Relaxed surfaces of Bi2Se3 (R-3m)

Miller indices refer to the conventional cell with roughly a = 4.2 Å, c = 28.6 Å. A slab's termination, or an adsorbate's site, needn't be the most stable one. Unless it was free, the lattice is the bulk crystal's, which may come from another functional.

A (0001) slab (Bi2Se3), relaxed in r2SCAN:
5
Lattice="4.1725 0 0 -2.0862 3.6135 0 0 0 21.3561" pbc="T T F"
Se 0 0 7.198
Bi 2.086 1.204 8.739
Se 0 2.409 10.678
Bi 0 0 12.617
Se 2.086 1.204 14.158

A (0001) slab with H2O added as an adsorbate (Bi6H2OSe9), relaxed in r2SCAN with the first 9 atoms held:
18
Lattice="0 7.227 0 -6.2587 3.6135 0 0 0 21.3561" pbc="T T F"
Se 0 0 5.948
Se -2.086 3.613 5.948
Se -4.172 7.227 5.948
Bi -2.086 1.204 7.489
Bi -4.172 4.818 7.489
Bi 0 4.818 7.489
Se -4.172 2.409 9.428
Se 0 2.409 9.428
Se -2.086 6.022 9.428
Bi -6.24 3.623 11.365
Bi -2.09 3.636 11.374
Bi -4.175 7.223 11.372
Se -2.082 1.214 12.9
Se -4.181 4.817 12.917
Se -6.249 8.435 12.908
H -2.052 6.853 15.196
O -2.206 5.975 15.559
H -1.333 5.672 15.824
